Relaxed point defects in LaAsOS2 (P21/c)

Each is one defect in a periodic cell, named by the atoms that it adds and removes. Nearby atoms may have rearranged, and its site needn't be the most stable one. Unless it was free, the lattice is the bulk crystal's, which may come from another functional.

La in place of one S atom (As16La17O16S31, charge +3), loosely relaxed in r2SCAN+rVV10:
80
Lattice="0 11.5189 0 0.2381 5.7595 -11.3434 -13.3565 0 0.1462" pbc="T T T"
O 0.204 12.991 -11.332
O -13.07 7.239 -11.191
O -13.086 10.122 -11.178
O -13.096 15.888 -11.196
As -7.683 8.138 -10.531
S -5.205 15.105 -10.491
S -4.533 9.111 -10.305
As -8.335 13.376 -10.101
As -4.621 5.727 -9.913
S -2.425 5.764 -9.938
La -1.049 8.71 -9.943
S -2.408 11.655 -9.949
La -1.046 14.447 -9.938
As -4.601 11.339 -9.825
La -11.96 5.793 -9.746
S -8.537 11.294 -9.66
La -11.921 11.598 -9.729
S -10.389 14.332 -9.669
S -9.228 7.359 -9.11
La -8.108 4.717 -9.032
O 0.146 12.998 -8.495
O -13.137 7.265 -8.357
O -13.112 10.098 -8.359
O -13.12 4.358 -8.346
S -5.293 5.308 -7.724
S -4.918 11.181 -7.533
S -2.578 14.547 -7.17
La -1.083 5.806 -7.11
S -2.523 8.666 -7.147
La -1.145 11.535 -7.13
As -4.723 8.957 -6.979
As -4.77 14.61 -6.977
La -11.966 8.683 -6.851
S -10.639 11.548 -6.863
La -11.976 14.389 -6.878
S -10.465 5.747 -6.767
S -8.432 14.197 -6.765
As -8.454 11.828 -6.71
As -8.408 6.494 -6.418
S -8.425 8.723 -6.306
O 0.104 4.356 -5.674
O 0.089 7.259 -5.66
O 0.106 10.115 -5.666
O 0.048 12.99 -5.679
S -5.038 3.377 -4.708
S -4.983 9.139 -4.68
As -8.464 2.707 -4.394
S -2.52 11.568 -4.354
La -1.233 2.925 -4.314
S -2.543 5.788 -4.326
La -1.216 8.703 -4.268
S -8.339 11.95 -4.321
As -4.733 5.607 -4.157
As -4.729 11.382 -4.235
S -10.65 2.937 -4.072
La -12.103 5.805 -4.064
La -12.06 11.568 -4.12
S -8.059 6.412 -4.018
As -8.474 8.721 -3.968
S -10.677 8.704 -3.901
O 0.05 1.471 -2.84
O -0.01 4.361 -2.839
O -0.025 7.248 -2.813
O -13.27 10.13 -2.668
S -4.915 11.262 -1.927
S -4.983 5.438 -1.842
As -8.555 5.722 -1.611
S -2.597 2.901 -1.522
La -1.245 11.54 -1.463
La -1.299 5.803 -1.432
S -2.688 8.694 -1.398
As -4.88 9.033 -1.428
La -12.184 2.957 -1.3
As -4.774 3.211 -1.294
S -10.72 5.727 -1.297
La -12.122 8.642 -1.228
As -8.078 0.593 -1.081
S -9.051 2.65 -1.138
S -8.16 7.846 -1.023
S -9.662 10.8 -0.277

La in place of one S atom (As16La17O16S31, charge +5), loosely relaxed in r2SCAN+rVV10:
80
Lattice="0 11.5189 0 0.2381 5.7595 -11.3434 -13.3565 0 0.1462" pbc="T T T"
O 0.224 10.148 -11.334
O 0.214 13.012 -11.339
S -5.035 9.316 -10.422
S -5.172 15.247 -10.411
As -8.064 13.41 -10.106
S -2.362 5.792 -9.95
La -1.088 8.725 -9.952
S -2.47 11.598 -9.966
La -1.063 14.45 -9.952
As -4.532 5.882 -9.873
S -10.269 8.489 -9.922
S -9.947 14.621 -9.887
La -12.007 5.831 -9.82
As -8.159 8.181 -9.812
As -4.677 11.491 -9.801
La -11.965 11.577 -9.744
S -8.523 11.373 -9.387
O 0.177 13.021 -8.516
La -7.608 15.866 -8.54
O -13.09 4.364 -8.369
O -13.129 7.271 -8.374
O -13.15 10.125 -8.37
S -5.062 5.523 -7.612
S -5.009 11.231 -7.529
S -2.547 8.711 -7.189
S -2.517 14.539 -7.195
S -10.098 5.608 -7.119
La -1.066 5.823 -7.128
La -1.155 11.557 -7.14
As -4.74 8.987 -6.995
As -8.464 11.566 -7.008
As -4.682 14.729 -7.02
La -11.986 8.708 -6.898
La -11.997 14.422 -6.893
S -10.632 11.562 -6.819
S -8.09 13.844 -6.581
S -8.258 8.486 -6.292
As -8.205 6.262 -6.211
O 0.096 10.125 -5.692
O 0.051 13.033 -5.698
O -13.2 4.379 -5.539
O -13.227 7.264 -5.539
S -4.979 3.41 -4.761
S -4.969 9.165 -4.681
S -2.505 5.829 -4.368
S -2.554 11.613 -4.385
La -1.259 2.958 -4.312
As -4.695 5.654 -4.25
La -1.258 8.718 -4.315
As -8.404 2.601 -4.188
As -4.75 11.417 -4.248
La -12.126 5.827 -4.06
La -12.138 11.592 -4.078
S -10.548 2.95 -4.033
As -8.458 8.677 -3.958
S -8.028 6.323 -3.871
S -10.635 8.694 -3.93
S -8.173 11.87 -3.724
O -0.061 1.511 -2.858
O -0.007 4.384 -2.85
O -0.033 7.266 -2.84
O -0.036 10.138 -2.848
S -4.969 5.533 -1.956
S -4.948 11.347 -1.922
As -8.619 5.42 -1.611
As -8.669 11.262 -1.557
La -1.359 11.576 -1.488
S -2.694 2.958 -1.443
As -4.879 3.318 -1.363
La -1.32 5.815 -1.448
S -2.737 8.734 -1.407
As -4.905 9.13 -1.407
La -12.221 2.928 -1.284
La -12.205 8.714 -1.269
S -10.778 11.646 -1.272
S -10.703 5.753 -1.224
S -7.706 7.386 -0.899
S -7.576 1.299 -0.184
O -0.084 1.494 -0.015
O -0.051 10.144 -0.012

La in place of one S atom (As16La17O16S31, charge -1), loosely relaxed in r2SCAN+rVV10:
80
Lattice="0 11.5189 0 0.2381 5.7595 -11.3434 -13.3565 0 0.1462" pbc="T T T"
O 0.211 12.97 -11.338
O -13.05 10.1 -11.184
S -4.963 15.156 -10.727
As -4.623 5.848 -10.49
S -4.78 9.095 -10.295
S -2.464 5.851 -9.96
As -8.245 7.828 -9.982
La -1.038 8.679 -9.954
S -2.409 11.572 -9.967
As -8.348 13.846 -10.01
La -1.069 14.416 -9.962
S -10.358 8.442 -9.752
As -4.621 11.326 -9.849
La -11.845 11.554 -9.757
La -11.973 5.784 -9.738
S -10.48 14.474 -9.739
S -8.329 11.735 -9.559
La -6.806 4.749 -8.742
O 0.124 4.324 -8.501
O 0.112 7.217 -8.501
O 0.177 12.979 -8.514
O -13.084 10.089 -8.368
S -4.922 11.136 -7.569
S -2.463 8.687 -7.183
As -4.675 8.884 -7.161
La -1.179 5.764 -7.101
La -1.06 11.513 -7.118
S -2.515 14.366 -7.111
S -4.727 5.447 -7.045
S -10.672 5.774 -6.908
La -11.942 8.615 -6.906
S -10.588 11.526 -6.868
La -11.97 14.415 -6.906
As -8.486 6.162 -6.832
As -4.67 14.759 -6.762
As -8.4 11.826 -6.742
S -8.373 14.182 -6.734
S -8.299 8.328 -6.428
O 0.093 4.329 -5.67
O 0.062 7.209 -5.676
O -13.187 10.092 -5.524
O -13.232 12.971 -5.518
S -4.974 9.019 -4.869
As -8.415 2.64 -4.363
S -4.796 3.152 -4.434
As -4.746 11.244 -4.418
S -2.523 11.494 -4.362
La -1.162 2.888 -4.27
S -2.548 5.768 -4.255
La -1.158 8.675 -4.286
S -8.335 11.912 -4.282
S -10.602 2.932 -4.063
As -4.746 5.439 -4.105
La -12.03 5.778 -4.089
As -8.466 8.447 -4.092
La -11.972 11.547 -4.077
S -10.677 8.666 -4.006
S -8.293 6.184 -3.741
O 0.026 7.217 -2.834
O -13.277 1.444 -2.682
O -13.277 4.316 -2.69
O -13.251 10.101 -2.678
S -5.083 11.149 -2.146
S -4.978 5.317 -1.767
As -4.879 8.924 -1.677
S -2.669 8.67 -1.545
La -1.234 11.525 -1.452
S -2.559 2.882 -1.429
La -1.213 5.753 -1.446
As -8.518 5.979 -1.426
As -4.771 3.098 -1.266
S -10.729 5.734 -1.265
La -12.061 2.878 -1.233
La -12.081 8.635 -1.239
S -10.631 11.55 -1.084
S -8.383 8.211 -0.964
S -8.12 2.437 -0.886
As -8.498 11.765 -0.555
O -0.019 1.461 -0.002
O -0.034 10.081 -0.003

La in place of one S atom (As16La17O16S31, charge -3), loosely relaxed in r2SCAN+rVV10:
80
Lattice="0 11.5189 0 0.2381 5.7595 -11.3434 -13.3565 0 0.1462" pbc="T T T"
S -4.723 8.969 -10.334
As -4.638 5.382 -10.069
As -8.175 9.327 -10.077
La -1.088 8.654 -9.973
S -2.451 11.503 -9.96
La -1.218 14.383 -9.961
As -8.473 14.518 -10.035
S -4.681 14.731 -9.951
S -2.427 5.809 -9.885
As -4.668 11.199 -9.86
La -12.125 5.696 -9.767
La -11.951 11.54 -9.767
S -10.371 8.68 -9.682
S -8.101 12.362 -9.685
S -10.698 14.46 -9.733
La -8.453 6.508 -9.495
O 0.133 7.19 -8.5
O 0.178 10.057 -8.514
O 0.082 12.946 -8.517
O 0.061 15.789 -8.494
S -4.919 10.986 -7.546
S -10.412 5.648 -7.219
S -2.408 8.624 -7.21
As -4.635 8.736 -7.237
La -1.173 5.721 -7.078
La -1.12 11.474 -7.108
S -2.464 14.327 -7.093
S -4.7 5.43 -6.963
S -10.681 11.473 -6.96
La -11.955 8.594 -6.939
La -12.005 14.365 -6.936
As -4.667 14.713 -6.933
As -8.472 11.661 -6.754
As -8.177 5.568 -6.674
S -8.265 13.922 -6.639
S -7.969 7.791 -6.464
O 0.083 12.913 -5.653
O -13.192 4.295 -5.516
O -13.209 7.151 -5.535
O -13.201 10.048 -5.525
S -4.826 8.663 -4.959
S -4.714 3.135 -4.491
S -8.478 11.637 -4.381
As -8.404 2.397 -4.317
La -1.155 2.873 -4.268
As -4.694 5.401 -4.342
S -2.472 5.74 -4.307
La -1.126 8.621 -4.295
S -2.62 11.365 -4.283
S -10.591 2.845 -4.072
La -11.969 5.746 -4.082
As -8.358 8.248 -4.134
S -10.596 8.6 -4.123
As -4.766 10.742 -4.082
La -11.977 11.505 -4.092
S -8.293 6.127 -3.48
O 0.06 7.175 -2.844
O -13.233 4.302 -2.694
O -13.219 10.074 -2.692
O -13.275 12.93 -2.688
As -4.836 9.413 -1.876
S -4.749 5.456 -1.726
S -2.717 8.723 -1.636
S -2.558 2.864 -1.479
La -1.269 5.721 -1.473
La -1.279 11.504 -1.48
As -4.78 3.271 -1.38
La -12.056 2.857 -1.221
La -12.105 8.608 -1.225
S -10.728 5.769 -1.121
S -4.751 11.495 -1.064
As -8.207 12.06 -1.124
As -8.53 6.222 -0.994
S -8.664 8.536 -0.989
S -8.327 2.819 -0.888
S -10.445 11.598 -0.795
O -0.045 1.447 -0.025
O -0.003 4.316 -0.012
O -0.142 7.202 -0.016
O -0.131 10.048 -0.036

La in place of one S atom (As16La17O16S31, charge +2, atomic moments summing to 0.5 μB), loosely relaxed in r2SCAN+rVV10:
80
Lattice="0 11.5189 0 0.2381 5.7595 -11.3434 -13.3565 0 0.1462" pbc="T T T"
O -13.087 10.116 -11.193
S -7.392 6.76 -10.8
S -5.105 15.129 -10.461
S -4.875 9.179 -10.397
As -8.196 13.405 -10.174
La -1.053 8.717 -9.959
S -2.424 11.585 -9.978
La -0.99 14.407 -9.95
S -2.297 5.726 -9.939
As -4.466 5.751 -9.883
La -11.985 5.823 -9.797
S -8.461 11.328 -9.838
As -4.633 11.38 -9.847
La -11.829 11.543 -9.775
S -10.207 14.521 -9.806
S -10.397 8.485 -9.722
As -8.254 8.339 -9.331
La -7.81 16.047 -8.943
O 0.165 7.258 -8.513
O -13.077 4.339 -8.354
O -13.109 10.113 -8.38
O -13.114 12.992 -8.373
S -5.119 5.31 -7.667
S -4.945 11.165 -7.561
S -10.216 5.854 -7.229
S -2.514 8.667 -7.178
S -2.483 14.494 -7.173
La -1.037 5.788 -7.104
As -8.221 6.86 -7.141
La -1.069 11.546 -7.146
As -4.707 8.944 -7.002
As -4.669 14.591 -6.996
La -11.941 8.684 -6.92
S -10.581 11.592 -6.892
La -11.908 14.403 -6.911
As -8.396 11.86 -6.684
S -8.373 14.238 -6.642
S -8.386 8.849 -6.239
O 0.115 13.009 -5.694
O -13.149 4.361 -5.537
O -13.206 7.243 -5.538
O -13.218 10.119 -5.542
S -4.987 3.343 -4.737
S -4.964 9.135 -4.706
S -2.525 11.571 -4.362
As -8.402 2.638 -4.292
La -1.154 2.932 -4.308
S -2.543 5.792 -4.344
La -1.182 8.697 -4.305
As -4.731 11.378 -4.255
S -8.304 11.86 -4.343
As -4.744 5.588 -4.22
La -12.011 5.82 -4.069
La -12.017 11.568 -4.097
S -10.569 2.932 -4.012
S -8.398 6.151 -3.923
As -8.51 8.443 -3.915
S -10.7 8.708 -3.937
O 0.054 4.354 -2.852
O 0.055 1.477 -2.85
O -0.014 7.241 -2.848
O 0.047 10.123 -2.849
S -5.036 11.259 -1.955
S -5.034 5.446 -1.924
As -8.564 5.653 -1.624
S -2.638 2.928 -1.487
La -1.241 5.785 -1.456
La -1.259 11.546 -1.494
As -4.83 3.225 -1.35
S -2.687 8.72 -1.425
As -4.876 9.03 -1.422
La -12.122 2.922 -1.259
S -10.758 5.75 -1.313
La -12.125 8.661 -1.26
S -10.654 11.57 -1.162
S -8.092 7.823 -1.067
As -8.556 11.062 -0.951
O -0.055 1.487 -0.022
O -0.019 10.106 -0.023
O -13.343 7.213 0.143

La in place of one S atom (As16La17O16S31, charge +4, atomic moments summing to 0.6 μB), loosely relaxed in r2SCAN+rVV10:
80
Lattice="0 11.5189 0 0.2381 5.7595 -11.3434 -13.3565 0 0.1462" pbc="T T T"
O 0.181 13.014 -11.326
O -13.072 7.263 -11.188
O -13.101 10.144 -11.178
O -13.105 15.919 -11.184
As -7.51 7.911 -10.616
S -5.193 15.128 -10.516
S -4.689 9.203 -10.328
As -8.266 13.415 -10.055
As -4.626 5.742 -9.92
S -2.431 5.797 -9.931
La -1.055 8.726 -9.936
S -2.431 11.65 -9.949
La -1.069 14.479 -9.936
La -11.962 5.823 -9.759
As -4.632 11.426 -9.806
La -11.976 11.621 -9.72
S -10.33 14.311 -9.696
S -8.426 11.328 -9.383
S -9.062 7.455 -9.112
La -8.103 4.759 -9.006
O 0.126 13.029 -8.495
O -13.109 4.387 -8.356
O -13.126 7.282 -8.361
O -13.139 10.119 -8.351
S -5.306 5.305 -7.739
S -4.94 11.204 -7.52
S -2.528 8.695 -7.151
S -2.568 14.576 -7.171
La -1.088 5.831 -7.109
La -1.162 11.561 -7.121
As -4.726 8.968 -6.975
As -8.469 11.7 -7.005
As -4.76 14.603 -6.979
S -10.654 11.545 -6.866
La -11.994 14.418 -6.88
S -10.414 5.741 -6.844
La -11.986 8.705 -6.841
S -8.29 14.012 -6.757
As -8.37 6.467 -6.371
S -8.376 8.695 -6.254
O 0.109 4.383 -5.674
O 0.086 7.282 -5.659
O 0.101 10.139 -5.659
O 0.053 13.016 -5.676
S -5.042 3.395 -4.714
S -4.964 9.155 -4.674
S -2.536 11.61 -4.361
As -8.497 2.552 -4.34
La -1.24 2.952 -4.309
S -2.54 5.815 -4.337
La -1.237 8.729 -4.266
As -4.732 5.627 -4.195
As -4.74 11.401 -4.247
S -10.632 3.024 -4.093
La -12.114 5.836 -4.062
La -12.077 11.593 -4.097
S -8.058 6.388 -3.991
S -10.675 8.686 -3.884
As -8.477 8.713 -3.928
S -8.705 11.815 -3.902
O 0.034 1.5 -2.832
O -0.005 4.384 -2.838
O -0.032 7.268 -2.815
O -13.295 10.156 -2.663
S -4.995 5.466 -1.882
S -4.903 11.306 -1.938
As -8.573 5.574 -1.667
S -2.615 2.938 -1.484
La -1.265 11.57 -1.457
As -8.163 11.93 -1.498
La -1.317 5.825 -1.438
S -2.685 8.728 -1.402
As -4.871 9.074 -1.449
La -12.193 2.98 -1.298
As -4.795 3.252 -1.316
S -10.696 5.736 -1.231
La -12.154 8.671 -1.225
S -9.013 2.504 -1.146
S -7.924 7.589 -0.886
S -9.646 10.68 -0.432

La in place of one S atom (As16La17O16S31, charge -2, atomic moments summing to 0.5 μB), loosely relaxed in r2SCAN+rVV10:
80
Lattice="0 11.5189 0 0.2381 5.7595 -11.3434 -13.3565 0 0.1462" pbc="T T T"
S -4.65 8.947 -10.312
As -8.187 9.337 -10.269
As -4.655 5.436 -10.016
La -1.102 8.652 -9.977
S -2.427 11.514 -9.963
La -1.224 14.377 -9.964
As -8.468 14.493 -9.995
S -2.439 5.802 -9.896
As -4.636 11.179 -9.888
La -12.14 5.681 -9.758
La -11.979 11.545 -9.778
S -4.774 14.778 -9.802
S -10.308 8.681 -9.732
S -10.692 14.413 -9.731
S -7.936 12.439 -9.455
La -8.417 6.533 -9.423
O 0.138 7.191 -8.507
O 0.082 12.944 -8.522
O 0.053 15.788 -8.499
O -13.165 10.056 -8.375
S -4.894 10.997 -7.555
S -10.37 5.696 -7.268
S -2.399 8.617 -7.215
As -4.625 8.759 -7.231
La -1.197 5.726 -7.083
La -1.144 11.477 -7.121
S -2.48 14.335 -7.126
S -4.744 5.418 -6.953
S -10.64 11.486 -6.988
As -4.692 14.696 -7.047
La -11.981 8.602 -6.939
La -12.025 14.366 -6.935
As -8.44 11.761 -6.786
As -8.167 5.598 -6.621
S -8.284 14.016 -6.618
S -7.948 7.832 -6.427
O 0.065 12.916 -5.668
O -13.219 4.3 -5.526
O -13.219 7.166 -5.54
O -13.207 10.054 -5.534
S -4.805 8.676 -4.939
S -4.693 3.098 -4.474
As -4.702 5.34 -4.367
As -8.434 2.489 -4.313
La -1.208 2.872 -4.289
S -2.483 5.743 -4.323
La -1.158 8.629 -4.297
S -2.623 11.378 -4.275
S -8.504 11.733 -4.322
S -10.629 2.899 -4.069
La -12.027 5.746 -4.079
As -8.38 8.321 -4.145
S -10.603 8.597 -4.113
As -4.77 10.765 -4.087
La -11.995 11.517 -4.114
S -8.22 6.171 -3.458
O 0.025 7.181 -2.844
O -13.278 4.304 -2.699
O -13.217 10.076 -2.698
O -13.28 12.931 -2.702
As -4.858 9.412 -1.888
S -4.727 5.458 -1.683
S -2.74 8.753 -1.609
S -2.525 2.843 -1.485
La -1.318 5.725 -1.475
La -1.276 11.5 -1.489
As -4.738 3.271 -1.391
La -12.111 2.868 -1.247
S -10.704 5.748 -1.152
La -12.124 8.599 -1.233
As -8.512 6.232 -1.131
As -8.233 11.72 -1.105
S -8.648 8.522 -0.977
S -4.892 11.482 -1.012
S -8.019 2.451 -0.865
S -10.451 11.556 -0.785
O -0.034 1.436 -0.023
O -0.006 4.317 -0.019
O -0.146 7.199 -0.026
O -0.132 10.041 -0.036

As in place of one O atom (As17La16O15S32, charge +1), loosely relaxed in r2SCAN+rVV10:
80
Lattice="0 11.5189 0 0.2381 5.7595 -11.3434 -13.3565 0 0.1462" pbc="T T T"
O 0.054 7.185 -11.335
O -12.966 12.989 -11.181
O -13.087 10.095 -10.835
S -4.811 8.952 -10.38
S -4.895 14.638 -10.401
La -1.571 8.265 -10.055
S -2.528 5.512 -9.964
S -2.46 11.435 -9.962
As -8.287 8.386 -9.911
As -4.669 11.21 -9.864
As -8.214 14.307 -9.947
La -0.959 14.381 -9.932
As -4.747 5.333 -9.826
La -11.353 11.961 -9.816
La -11.976 5.824 -9.72
S -10.47 8.721 -9.702
S -10.399 14.689 -9.693
S -8.11 12.061 -9.388
S -8.141 6.158 -9.328
As -13.077 10.037 -8.96
O 0.018 7.101 -8.475
O -13.15 4.317 -8.329
O -13.066 13.059 -8.331
S -4.953 11.073 -7.562
S -5.014 5.22 -7.537
S -2.522 8.629 -7.153
La -1.13 5.702 -7.073
La -1.137 11.643 -7.128
S -2.486 14.397 -7.126
As -8.372 6.056 -7.029
As -4.725 8.849 -6.982
As -8.358 11.871 -7.046
La -11.85 8.466 -6.878
S -10.54 11.516 -6.904
La -11.912 14.433 -6.854
As -4.695 14.543 -6.937
S -10.574 5.736 -6.848
S -8.281 8.306 -6.562
S -8.264 14.099 -6.512
O -13.186 10.076 -5.721
O 0.096 12.969 -5.65
O -13.229 7.171 -5.499
O -13.215 4.319 -5.44
S -4.959 9.032 -4.683
S -4.923 3.251 -4.645
S -2.538 11.503 -4.351
La -1.141 8.641 -4.34
As -8.464 2.668 -4.181
La -1.155 2.89 -4.235
S -2.517 5.748 -4.225
As -8.435 8.448 -4.243
As -4.742 11.255 -4.164
As -4.717 5.491 -4.138
S -10.642 8.649 -4.051
La -12.012 11.539 -4.117
S -10.661 2.879 -3.968
La -12.014 5.761 -4.008
S -8.19 6.219 -3.708
S -8.249 11.94 -3.713
O 0.041 1.435 -2.812
O 0.039 7.216 -2.807
O -13.275 10.078 -2.764
O -13.271 4.318 -2.512
S -4.957 11.067 -1.853
S -5.046 5.32 -1.843
S -2.632 2.867 -1.533
S -2.576 8.585 -1.471
La -1.26 11.454 -1.503
As -4.845 3.084 -1.355
As -8.433 6.094 -1.404
As -4.78 8.816 -1.362
As -8.504 11.794 -1.399
S -10.633 5.753 -1.267
La -1.165 5.794 -1.343
La -12.036 8.701 -1.281
S -10.718 11.582 -1.224
La -12.113 2.825 -1.136
S -8.247 2.483 -0.887
S -8.376 8.347 -0.93
O -13.342 10.1 0.123

As in place of one O atom (As17La16O15S32, charge +3), loosely relaxed in r2SCAN+rVV10:
80
Lattice="0 11.5189 0 0.2381 5.7595 -11.3434 -13.3565 0 0.1462" pbc="T T T"
O -0.069 7.18 -11.333
O -13.01 12.898 -11.181
O -13.063 9.935 -10.628
S -4.93 9.03 -10.477
S -4.863 14.668 -10.384
La -1.903 8.344 -10.261
S -2.455 11.445 -9.991
La -0.964 14.369 -9.951
S -2.48 5.544 -9.933
As -8.237 8.401 -9.908
As -8.274 14.247 -9.921
As -4.719 5.347 -9.802
La -11.966 5.856 -9.805
As -4.671 11.263 -9.843
La -11.458 11.791 -9.757
S -10.42 8.679 -9.683
S -10.483 14.581 -9.706
S -8.164 12.009 -9.361
S -8.075 6.177 -9.336
As 0.143 9.602 -8.969
O -13.111 7.793 -8.485
O -13.093 12.879 -8.362
O -13.147 4.435 -8.341
S -4.945 11.05 -7.559
S -5.004 5.233 -7.527
S -2.521 8.604 -7.212
As -8.372 6.037 -7.052
La -1.164 11.604 -7.057
S -2.428 14.443 -7.148
La -1.064 5.778 -7.041
As -4.726 8.816 -6.978
As -8.324 11.864 -7.024
As -4.657 14.556 -6.973
S -10.588 5.754 -6.912
S -10.531 11.547 -6.86
La -11.932 14.422 -6.861
La -11.497 8.589 -6.659
S -8.237 8.288 -6.507
S -8.244 14.088 -6.512
O -13.125 10.083 -5.702
O 0.085 12.977 -5.666
O -13.11 7.199 -5.567
O -13.211 4.349 -5.466
S -4.889 3.276 -4.686
S -4.907 9.001 -4.676
La -1.098 8.649 -4.365
S -2.538 11.505 -4.357
La -1.174 2.903 -4.259
S -2.496 5.781 -4.297
As -8.466 2.652 -4.184
As -4.715 5.521 -4.222
As -8.342 8.384 -4.176
As -4.75 11.232 -4.159
La -12 11.566 -4.07
S -10.672 2.89 -3.989
La -11.977 5.751 -3.995
S -10.55 8.678 -3.912
S -8.242 6.149 -3.681
S -8.283 11.927 -3.679
O 0.017 1.442 -2.814
O 0.044 7.201 -2.835
O -13.263 10.065 -2.754
O -13.292 4.317 -2.497
S -5.024 5.421 -1.913
S -4.935 11.087 -1.845
S -2.738 2.88 -1.662
As -4.959 3.185 -1.466
S -2.569 8.587 -1.472
La -1.29 11.427 -1.523
La -1.221 5.817 -1.416
As -8.454 6.033 -1.364
As -8.52 11.786 -1.372
La -12.038 8.66 -1.253
As -4.783 8.836 -1.349
S -10.668 5.73 -1.213
S -10.745 11.566 -1.192
La -12.156 2.799 -1.139
S -8.304 2.487 -0.875
S -8.359 8.284 -0.889
O -13.336 10.082 0.14

As in place of one O atom (As17La16O15S32, charge +5), loosely relaxed in r2SCAN+rVV10:
80
Lattice="0 11.5189 0 0.2381 5.7595 -11.3434 -13.3565 0 0.1462" pbc="T T T"
O -13.02 12.908 -11.164
O 0.148 9.838 -10.883
S -4.938 8.983 -10.43
S -4.809 14.601 -10.379
La -1.894 8.322 -10.25
As -8.001 8.477 -9.991
S -2.507 5.559 -9.929
S -2.381 11.336 -9.916
As -8.19 14.296 -9.945
La -1.038 14.374 -9.943
As -4.738 5.277 -9.789
La -12.041 5.807 -9.832
As -4.62 11.221 -9.783
La -11.402 12.081 -9.754
S -10.41 14.724 -9.707
S -10.55 8.612 -9.634
S -8.023 6.351 -9.371
S -8.151 12.07 -9.361
As -12.57 9.444 -9.151
O 0.105 7.917 -8.729
O 0.165 4.456 -8.469
O -13.057 12.946 -8.365
S -5.029 5.188 -7.518
S -4.964 11.024 -7.528
S -2.456 8.631 -7.245
La -1.074 11.588 -7.067
S -2.452 14.392 -7.147
La -1.158 5.718 -6.999
As -8.36 6.149 -7.025
As -4.677 8.801 -6.977
As -8.336 11.901 -7.022
S -10.559 5.792 -6.941
S -10.545 11.535 -6.88
As -4.685 14.511 -6.949
La -11.929 14.465 -6.828
S -8.267 8.375 -6.472
La -11.531 8.574 -6.491
S -8.306 14.122 -6.507
O -13.104 10.074 -5.681
O 0.094 12.978 -5.668
O 0.114 4.342 -5.601
O -13.136 7.187 -5.571
S -4.893 3.228 -4.656
S -4.858 8.955 -4.68
La -1.164 8.637 -4.351
S -2.535 11.494 -4.395
La -1.231 2.881 -4.272
S -2.532 5.758 -4.282
As -8.464 2.687 -4.182
As -4.752 5.481 -4.203
As -4.742 11.192 -4.164
As -8.308 8.42 -4.13
La -12.004 11.573 -4.055
S -10.676 2.892 -3.971
La -12.008 5.727 -3.969
S -10.527 8.698 -3.842
S -8.234 6.176 -3.688
S -8.248 11.957 -3.672
O 0.06 10.059 -2.907
O 0.012 7.189 -2.836
O -0.019 12.947 -2.824
O 0.024 4.304 -2.658
S -5.034 5.397 -1.881
S -4.904 11.064 -1.838
S -2.782 2.843 -1.636
S -2.584 8.55 -1.476
La -1.359 11.403 -1.54
As -4.998 3.168 -1.449
La -1.257 5.808 -1.425
As -8.456 6.044 -1.371
As -4.8 8.803 -1.363
As -8.519 11.778 -1.39
La -12.086 8.676 -1.278
La -12.183 2.762 -1.22
S -10.673 5.73 -1.185
S -10.734 11.569 -1.196
S -8.343 2.53 -0.867
S -8.331 8.294 -0.892
O -0.344 1.387 -0.006
O -0.032 10.061 -0.004

As in place of one O atom (As17La16O15S32, charge -1), relaxed in r2SCAN+rVV10:
80
Lattice="0 11.5189 0 0.2381 5.7595 -11.3434 -13.3565 0 0.1462" pbc="T T T"
O -13.106 15.854 -11.188
S -4.767 8.991 -10.361
S -4.852 14.74 -10.349
La -1.237 8.503 -10.119
S -2.491 5.692 -9.984
S -2.434 11.492 -9.972
As -8.35 8.394 -9.911
La -11.701 11.721 -9.906
As -8.278 14.208 -9.899
La -1.04 14.406 -9.943
As -4.69 5.455 -9.835
As -4.621 11.244 -9.841
La -11.909 5.794 -9.726
S -10.525 8.696 -9.693
S -10.469 14.504 -9.727
S -8.1 11.979 -9.367
S -8.172 6.143 -9.347
O 0.144 7.071 -8.51
O 0.146 13.055 -8.513
As -13.064 10.019 -8.367
O -13.154 15.822 -8.362
S -4.964 5.357 -7.531
S -4.882 11.112 -7.52
S -2.488 8.68 -7.154
La -1.087 5.75 -7.14
As -8.351 5.998 -7.05
S -2.531 14.453 -7.148
As -4.679 8.867 -6.99
La -1.247 11.634 -7.012
As -8.372 11.807 -7.034
As -4.73 14.651 -6.974
S -10.53 5.636 -6.856
S -10.55 11.501 -6.945
La -11.962 14.366 -6.931
La -11.722 8.426 -6.71
S -8.283 8.26 -6.542
S -8.185 14.053 -6.516
O 0.081 12.963 -5.658
O -13.216 4.31 -5.535
O -13.225 7.156 -5.494
O -13.194 10.064 -5.392
S -4.962 3.301 -4.673
S -4.963 9.022 -4.668
La -1.164 2.904 -4.294
S -2.539 5.763 -4.314
La -1.137 8.657 -4.291
S -2.59 11.511 -4.257
As -8.456 2.648 -4.216
As -8.386 8.423 -4.211
S -10.649 2.868 -4.054
As -4.726 5.527 -4.149
La -12.017 5.731 -4.059
As -4.787 11.241 -4.131
La -12.019 11.523 -4.08
S -10.573 8.637 -3.936
S -8.132 6.198 -3.685
S -8.254 11.922 -3.717
O 0.014 12.96 -2.844
O -13.283 4.308 -2.733
O -13.294 7.203 -2.684
O -13.276 10.076 -2.647
S -4.997 5.359 -1.839
S -5.068 11.082 -1.831
S -2.644 2.857 -1.571
S -2.624 8.636 -1.474
La -1.226 11.484 -1.462
La -1.212 5.744 -1.449
As -8.432 6.051 -1.385
As -8.508 11.787 -1.4
As -4.831 3.114 -1.337
S -10.627 5.753 -1.298
As -4.818 8.845 -1.316
La -12.093 2.879 -1.234
La -12.072 8.662 -1.237
S -10.702 11.55 -1.215
S -8.274 2.485 -0.901
S -8.312 8.288 -0.879
O -0.057 1.424 -0.028
O -13.333 4.35 0.007
O -0.005 7.236 -0.025
